Relaxed structures: amorphous Ga29Ge13Se58

A learned potential made each cell by melting and quenching, and DFT then relaxed it at 0 K.

A cell of the glass, with its volume free (Ga28Ge13Se57), relaxed in r2SCAN+rVV10:
98
Lattice="13.8426 0 0 0 13.8426 0 0 0 13.8426" pbc="T T T"
Se 12.381 0.686 0.044
Ga 12.383 3.158 0.209
Se 9.704 9.725 0.192
Se 4.726 0.241 0.346
Se 1.069 6.576 0.426
Ge 8.541 7.47 0.752
Se 2.14 12.469 0.898
Se 10.412 4.418 1.073
Ga 2.064 2.611 1.157
Ge 0.807 0.496 1.337
Ge 1.144 10.376 1.3
Se 8.795 0.882 1.405
Ga 5.435 3.895 1.932
Se 0.045 3.85 1.976
Se 4.371 6.006 2.016
Se 2.859 9.242 2.428
Se 6.968 11.186 2.412
Ga 9.27 10.28 2.497
Ga 9.269 2.929 2.636
Se 13.037 9.986 2.558
Se 3.857 2.284 2.697
Ga 8.273 13.135 3.169
Se 0.14 0.145 3.549
Se 10.469 12.163 3.453
Se 7.268 3.998 3.607
Ga 13.198 2.382 3.823
Ga 0.93 8.938 3.839
Se 9.445 8.406 3.942
Se 0.718 6.529 3.979
Se 10.797 2.077 4.229
Ge 3.231 5.682 4.401
Se 4.453 7.875 4.678
Se 4.413 11.639 4.979
Se 7.256 0.045 5.196
Ge 7.341 9.126 5.223
Ga 6.739 2.401 5.418
Se 11.084 5.716 5.424
Ge 10.781 10.398 5.401
Se 0.267 3.271 5.848
Ge 13.378 5.536 5.861
Ga 3.641 9.649 6.02
Se 4.424 1.912 6.224
Se 1.163 9.579 6.17
Ge 10.862 3.492 6.556
Se 8.632 11.003 6.63
Ga 4.17 13.285 6.613
Ge 9.362 0.752 6.679
Se 12.167 12.505 6.887
Se 4.55 5.319 7.021
Se 8.326 3.082 7.071
Se 7.886 7.303 7.114
Se 1.804 13.671 7.234
Ga 0.497 11.627 7.336
Se 0.337 6.322 7.951
Se 11.279 8.949 8.171
Ga 8.834 9.219 8.227
Ga 4.334 3.366 8.326
Ga 5.758 6.952 8.25
Se 4.242 8.954 8.351
Se 5.751 12.774 8.469
Ga 11.165 13.263 8.949
Se 8.922 13.795 8.941
Ga 12.104 6.733 9.026
Se 1.908 3.125 9.069
Se 10.439 5.049 9.052
Ga 2.305 0.777 9.423
Se 0.973 10.295 9.38
Ga 5.49 10.591 9.53
Se 12.567 1.423 9.595
Se 5.867 2.505 9.932
Ge 4.661 0.51 10.002
Ga 12.51 9.921 10.111
Se 7.725 9.831 10.347
Se 5.866 6.082 10.425
Ga 11.302 3.372 10.502
Se 2.193 6.545 10.63
Se 11.502 11.948 11.046
Ga 1.55 4.308 11.224
Se 12.283 7.813 11.271
Ga 1.941 11.347 11.366
Ga 7.135 7.658 11.546
Ga 12.921 0.083 11.574
Se 1.507 13.719 11.551
Se 9.507 2.421 11.675
Se 4.354 10.894 11.727
Se 12.99 4.347 12.001
Ge 5.245 13.221 12.073
Se 7.598 13.443 12.085
Ga 0.692 7.517 12.189
Se 9.217 6.563 12.291
Se 0.584 9.987 12.794
Se 3.005 3.443 12.935
Ga 8.855 4.26 12.991
Se 6.538 3.61 13.531
Ge 3.364 6.08 13.473
Se 6.259 8.27 13.719
Ge 7.315 10.696 13.697
Ga 6.89 1.192 13.782

A cell of the glass, with its volume free (Ga30Ge13Se59), relaxed in r2SCAN+rVV10:
102
Lattice="13.9786 0 0 0 13.9786 0 0 0 13.9786" pbc="T T T"
Se 0.511 3.122 0.226
Ge 0.146 10.729 0.2
Ge 10.803 2.484 0.353
Ga 2.899 3.225 0.434
Ge 7.971 13.717 0.509
Ga 5.917 5.931 0.576
Ga 4.349 13.566 0.729
Se 9.28 10.577 0.89
Se 12.639 12.769 0.952
Se 7.429 4.422 1.556
Se 12.743 8.902 1.598
Se 2.208 13.024 1.714
Se 9.596 0.987 1.872
Se 11.303 4.628 1.909
Ga 3.93 9.089 1.863
Se 5.817 10.554 1.932
Ga 11.357 10.92 1.996
Ga 13.615 4.232 2.178
Se 5.917 0.463 2.317
Se 0.949 6.333 2.305
Se 4.911 6.972 2.67
Se 3.681 3.356 2.753
Ga 3.043 5.644 3.32
Ga 0.22 8.529 3.42
Ge 7.589 9.363 3.415
Ga 6.044 12.363 3.533
Se 13.893 2.27 3.738
Se 2.425 9.535 3.707
Ga 2.471 12.007 3.803
Se 10.131 7.672 3.911
Ga 10.698 5.374 4.147
Se 11.531 11.411 4.28
Se 8.205 11.813 4.406
Ge 8.318 1.994 4.468
Ga 2.015 3.056 4.523
Se 8.665 4.454 5.111
Se 4.318 12.796 5.137
Se 10.628 0.977 5.199
Ga 11.209 9.287 5.267
Se 0.602 12.55 5.33
Se 2.005 5.317 5.535
Se 6.122 9.111 5.533
Ga 12.413 2.471 5.761
Se 13.531 8.52 5.818
Se 12.249 4.903 6.024
Se 3.182 1.795 6.16
Se 5.463 4.338 6.353
Ga 7.63 10.666 6.543
Ga 0.703 10.535 6.719
Ge 6.681 6.817 6.821
Ga 1.529 0.215 6.918
Se 7.254 1.273 6.871
Se 3.018 9.743 6.98
Ga 10.022 4.725 7.164
Ge 3.345 4.131 7.345
Se 10.007 10.065 7.302
Ga 9.579 1.175 7.4
Ga 4.398 11.734 7.361
Se 13.589 1.45 7.762
Ge 6.907 3.394 8.321
Se 6.538 11.758 8.331
Se 8.838 6.413 8.394
Se 10.4 2.977 8.678
Se 2.986 13.369 8.67
Ga 3.463 8.157 8.841
Se 13.596 11.232 8.819
Se 10.141 13.259 8.822
Se 1.55 6.795 8.92
Se 5.648 7.369 9.02
Ga 12.51 13.54 8.97
Ga 10.001 8.406 9.095
Se 12.1 7.316 9.601
Se 4.968 2.456 9.743
Ge 3.319 4.689 9.909
Ga 1.739 11.725 9.954
Se 3.59 10.2 10.327
Ge 0.354 8.288 10.519
Se 1.603 3.098 10.588
Ge 10.18 0.863 10.962
Se 8.684 9.215 10.982
Se 12.822 0.33 11.255
Se 8.04 4.842 11.525
Se 11.791 4.015 11.619
Ga 11.84 6.349 11.853
Ga 0.138 4.313 11.954
Ga 5.265 2.673 12.144
Se 12.403 10.286 12.177
Se 1.481 12.381 12.234
Ga 8.257 7.084 12.271
Se 9.473 12.872 12.286
Se 0.218 6.698 12.539
Ge 3.364 10.904 12.62
Se 7.386 1.68 12.707
Ga 11.785 12.589 12.688
Ga 10.228 9.521 12.936
Se 5.307 12.139 12.966
Se 4.243 4.796 13.085
Se 3.488 1.277 13.15
Se 6.465 7.957 13.517
Ge 8.592 3.648 13.569
Se 10.364 7.174 13.567
Se 2.805 8.89 13.758

A cell of the glass, with its volume free (Ga30Ge13Se59), relaxed in r2SCAN+rVV10:
102
Lattice="13.991 0 0 0 13.991 0 0 0 13.991" pbc="T T T"
Se 6.308 10.038 0.071
Se 9.36 13.798 0.094
Ga 1.964 11.798 0.301
Ga 10.551 4.418 0.543
Se 13.426 8.198 0.611
Se 3.213 7.422 0.905
Ga 12.468 10.412 0.906
Ga 8.424 8.525 1.376
Ga 4.638 9.252 1.54
Ge 4.623 1.959 1.61
Se 11.838 2.63 1.604
Se 10.226 10.543 1.587
Ge 6.796 3.326 1.733
Se 10.205 6.341 1.908
Se 0.072 12.045 1.869
Ga 10.171 0.911 2.016
Se 3.632 11.477 2.046
Se 3.084 3.689 2.184
Ga 12.491 6.822 2.446
Se 6.576 5.536 2.476
Ge 4.13 5.761 2.924
Se 7.329 12.336 2.909
Se 0.198 5.264 3.043
Se 8.398 2.16 3.286
Ga 1.724 11.196 3.538
Ga 9.659 11.744 3.602
Se 4.584 0.838 3.776
Se 1.609 8.822 3.845
Se 11.064 13.625 3.811
Se 5.538 8.811 3.948
Ga 6.867 0.433 4.091
Se 11.892 8.409 4.239
Se 0.203 1.619 4.318
Se 10.912 4.397 4.529
Ga 6.814 10.812 4.759
Ga 0.929 5.83 5.262
Ga 3.554 8.294 5.306
Se 6.142 3.827 5.391
Ga 8.523 4.261 5.418
Se 9.033 10.296 5.407
Ga 10.814 6.649 5.51
Ge 13.935 8.1 5.536
Ga 12.624 3.009 5.608
Se 2.005 12.428 5.556
Se 8.448 6.72 5.898
Ge 13.522 13.683 5.882
Se 3.201 6.044 5.965
Ge 1.943 2.369 6.087
Se 5.395 12.147 6.29
Ge 6.969 0.013 6.614
Se 11.432 1.412 6.902
Se 0.303 4.183 6.926
Se 13.409 9.775 7.086
Ga 1.521 10.818 7.346
Se 3.314 9.224 7.623
Ge 6.381 3.341 7.681
Se 8.848 3.37 7.71
Se 11.717 6.286 7.732
Se 9.055 13.073 7.691
Se 1.07 0.646 7.806
Ga 9.27 5.769 8.068
Ga 5.179 10.674 8.249
Se 5.744 1.146 8.321
Se 7.087 9.291 8.387
Ga 12.989 1.446 8.669
Ga 8.554 11.021 8.964
Se 5.63 5.095 9.073
Se 10.879 10.285 9.257
Ga 11.021 7.879 9.493
Se 0.924 11.743 9.624
Ga 9.648 13.927 9.942
Se 2.92 2.275 10.116
Se 12.982 3.415 10.057
Se 9.023 6.77 10.149
Se 5.01 11.911 10.295
Se 12.073 13.835 10.298
Ge 4.066 4.237 10.695
Se 9.359 2.182 10.796
Se 13.128 7.91 10.848
Se 2.148 5.718 10.936
Se 4.725 7.956 10.972
Ga 2.832 11.838 11.185
Se 8.522 12.142 11.231
Ga 1.16 3.453 11.325
Ga 13.964 10.161 11.3
Ge 6.388 9.541 11.625
Ge 11.723 1.977 11.66
Ga 10.366 10.598 11.677
Se 6.035 1.141 12.05
Se 11.668 5.123 12.591
Se 2.048 9.973 12.636
Ga 3.918 6.606 12.744
Se 12.422 11.492 12.659
Se 9.652 8.6 12.756
Ga 8.203 1.508 12.922
Se 4.952 4.459 12.864
Ga 11.773 7.45 12.924
Se 2.597 13.65 12.854
Se 0.759 3.111 13.621
Ge 13.119 1.354 13.805
Se 8.276 3.776 13.816
Ge 5.073 13.91 13.916

A cell of the glass, with its volume free (Ga28Ge13Se57), relaxed in r2SCAN+rVV10:
98
Lattice="13.6838 0 0 0 13.6838 0 0 0 13.6838" pbc="T T T"
Ga 11.826 2.751 0.223
Se 3.665 12.033 0.212
Se 9.196 13.33 0.345
Ge 9.561 1.953 0.637
Se 6.907 10.984 0.877
Se 13.139 12.275 0.921
Ge 0.063 5.169 0.97
Se 10.817 9.073 1.014
Ga 7.874 6.203 1.082
Se 5.939 4.767 1.314
Ga 5.613 9.113 1.524
Se 5.709 0.898 1.931
Se 13.454 3.027 1.961
Se 10.063 5.402 1.999
Ga 8.677 9.872 1.95
Ge 2.495 11.43 2.337
Se 13.621 6.964 2.541
Se 3.476 8.569 2.505
Ge 12.123 10.604 2.622
Ga 11.26 7.397 2.715
Se 7.388 7.91 2.777
Se 8.747 2.114 2.923
Ge 6.296 2.995 3.144
Se 2.12 0.449 3.176
Se 9.707 11.486 3.528
Ga 4.401 0.26 3.792
Se 3.267 4.659 3.889
Se 4.682 11.478 3.861
Ga 9.613 4.103 3.969
Ge 0.886 4.606 4.586
Ge 3.337 9.581 4.681
Se 0.973 9.719 4.887
Se 12.618 13.381 4.945
Se 10.956 7.975 5.113
Se 7.803 5.002 5.304
Ga 1.237 0.441 5.384
Se 11.484 3.787 5.483
Ga 9.666 10.103 5.477
Se 5.209 1.542 5.752
Ga 3.532 3.356 5.813
Se 8.955 0.971 6.048
Ga 11.293 1.417 6.112
Ga 8.836 7.033 6.057
Se 7.578 9.106 6.295
Se 1.303 2.612 6.41
Se 3.963 8.531 6.673
Ga 1.556 8.402 6.845
Se 0.575 6.176 6.889
Se 2.58 12.434 6.89
Ge 9.475 3.901 7.321
Ge 12.721 12.231 7.273
Ga 4.459 0.157 7.58
Se 4.254 4.828 7.628
Se 10.338 11.265 7.554
Se 6.408 12.323 7.942
Ga 8.764 13.182 7.85
Se 12.552 0.938 8.16
Se 9.759 6.306 8.197
Ga 2.105 5.486 8.61
Se 0.494 9.699 8.661
Ge 8.465 8.827 8.873
Se 7.186 2.908 8.954
Ga 2.004 11.504 9.132
Se 3.431 1.439 9.303
Ga 4.891 3.325 9.429
Se 6.474 7.364 9.465
Se 10.835 3.782 9.814
Ga 11.295 1.496 10.141
Se 1.056 3.747 10.084
Se 2.936 7.141 10.056
Ge 8.12 5.501 10.182
Se 4.05 10.528 10.156
Se 9.406 13.658 10.167
Se 12.382 7.268 10.278
Ga 6.063 11.922 10.336
Ga 0.867 8.113 10.525
Ga 12.755 5.002 10.683
Se 0.855 12.865 10.706
Ga 7.716 1.562 10.891
Se 7.821 10.437 11.007
Se 4.82 4.555 11.482
Se 11.378 10.961 11.595
Ge 3.311 0.076 11.694
Ga 6.768 8.362 11.695
Se 6.102 0.092 11.872
Ga 2.503 3.985 12.083
Se 12.523 1.149 12.189
Ga 13.608 11.227 12.315
Ga 3.42 10.111 12.52
Se 8.264 3.144 12.642
Se 8.592 7.097 12.643
Se 1.166 9.211 12.717
Se 11.948 5.008 13.007
Se 4.795 8.126 13.048
Ga 11.275 12.828 13.049
Se 2.741 1.937 13.275
Ge 5.481 2.75 13.326
Se 2.079 5.74 13.638

A cell of the glass, with its volume free (Ga30Ge13Se59), relaxed in r2SCAN+rVV10:
102
Lattice="14.0454 0 0 0 14.0454 0 0 0 14.0454" pbc="T T T"
Se 8.286 7.229 0.078
Se 7.845 0.261 0.284
Se 6.58 3.961 0.33
Se 12.873 4.286 0.418
Ge 5.349 10.479 0.504
Se 11.833 13.555 0.61
Ga 12.635 6.697 0.809
Ga 0.085 0.409 1.124
Ga 2.422 5.766 1.119
Se 0.778 7.655 1.15
Se 4.498 7.196 1.248
Se 3.874 1.62 1.444
Ga 3.381 13.28 1.447
Ga 7.925 2.286 1.516
Ga 6.644 6.074 1.509
Se 1.218 12.469 1.772
Se 10.176 2.832 2.019
Se 12.111 10.166 2.097
Se 10.856 6.815 2.383
Ga 11.282 12.392 2.652
Se 13.976 1.966 2.893
Ga 2.197 2.509 2.997
Ge 9.862 9.487 2.984
Se 5.21 12.781 3.064
Se 2.641 4.824 3.235
Ga 4.318 8.131 3.46
Se 2.669 9.797 3.554
Se 9.045 12.197 3.551
Se 7.687 5.74 3.678
Se 6.51 9.311 3.694
Se 7.122 2.039 3.804
Ga 4.592 10.884 4.408
Ga 5.361 0.573 4.645
Ge 5.913 4.097 4.648
Ge 11.685 6.96 4.616
Se 14.009 6.672 4.653
Se 12.399 12.883 4.776
Se 3.463 2.056 5.093
Ga 6.869 7.458 5.229
Se 10.788 4.886 5.306
Ge 13.134 10.486 5.292
Se 10.866 9.102 5.426
Se 4.503 6.896 5.62
Ga 10.093 12.94 5.631
Se 10.042 1.421 5.798
Se 1.396 13.108 6.218
Se 13.834 2.946 6.46
Se 6.492 13.859 6.581
Ga 1.758 1.305 6.705
Se 5.101 10.922 6.731
Ga 0.521 7.069 6.917
Se 1.682 9.235 6.876
Ga 9.149 5.089 6.996
Ga 7.979 1.594 7.125
Se 7.062 3.85 7.055
Ga 4.055 8.808 7.128
Se 8.385 7.438 7.151
Ga 11.748 2.079 7.411
Se 9.453 11.852 7.623
Se 12.766 10.946 7.971
Se 2.069 5.635 8.14
Ga 0.13 12.893 8.221
Ge 4.104 12.97 8.292
Ga 0.891 3.529 8.567
Se 10.754 4.028 8.631
Se 13 7.587 8.777
Se 2.518 1.901 8.88
Ge 0.471 9.615 9.02
Se 12.392 0.461 9.098
Se 4.672 8.031 9.262
Ga 10.174 13.328 9.348
Se 8.364 1.008 9.474
Ge 7.203 7.103 9.491
Se 5.73 11.912 9.908
Se 1.869 12.746 9.916
Ga 0.614 6.311 10.032
Ga 9.483 2.938 10.39
Se 8.571 8.911 10.416
Se 13.54 4.206 10.539
Ge 4.26 10.105 10.524
Se 7.906 4.591 10.941
Ge 1.78 10.597 11.107
Se 9.918 12.356 11.516
Se 4.809 1.661 11.623
Se 1.827 7.526 11.599
Se 10.984 2.092 12.162
Ge 6.054 13.617 12.157
Se 5.064 8.904 12.507
Ga 7.504 9.083 12.494
Ga 0.391 3.582 12.711
Se 11.81 7.64 12.804
Se 13.552 10.778 12.756
Se 0.817 1.193 12.875
Ga 0.063 8.488 12.881
Ga 9.91 0.071 13.124
Se 2.621 4.482 13.08
Ga 3.158 2.017 13.223
Ga 8.502 5.026 13.161
Se 4.132 12.404 13.346
Ge 11.285 10.182 13.573
Ge 10.522 3.755 13.943
Se 7.751 10.857 14.022
